Relaxed crystal structures

Li2Ba3In5 (P4/mbm), relaxed in r2SCAN:
{"group": "P4/mbm", "cell": {"a": 11.75, "c": 4.554}, "sites": [["Li", "4g", 0.1059, 0.6059, 0], ["Ba", "2a", 0, 0, 0], ["Ba", "4g", 0.3166, 0.8166, 0], ["In", "2c", 0, 0.5, 0.5], ["In", "8j", 0.0674, 0.7536, 0.5]]}

Ca3Au4In7 (C2/m), relaxed in r2SCAN:
{"group": "C2/m", "cell": {"a": 17.053, "b": 4.531, "c": 10.537, "beta": 125.56}, "sites": [["Ca", "2a", 0, 0, 0], ["Ca", "4i", 0.3054, 0, 0.2986], ["Au", "4i", 0.1221, 0, 0.8379], ["Au", "4i", 0.3401, 0, 0.7337], ["In", "2c", 0, 0, 0.5], ["In", "4i", 0.1603, 0, 0.4269], ["In", "4i", 0.322, 0, 0.974], ["In", "4i", 0.4934, 0, 0.7035]]}

La3Au4In7 (C2/m), relaxed in r2SCAN:
{"group": "C2/m", "cell": {"a": 17.389, "b": 4.635, "c": 10.503, "beta": 126.31}, "sites": [["La", "2a", 0, 0, 0], ["La", "4i", 0.3121, 0, 0.3071], ["Au", "4i", 0.1292, 0, 0.8518], ["Au", "4i", 0.3475, 0, 0.7319], ["In", "2c", 0, 0, 0.5], ["In", "4i", 0.1616, 0, 0.4303], ["In", "4i", 0.3246, 0, 0.9671], ["In", "4i", 0.4972, 0, 0.7094]]}
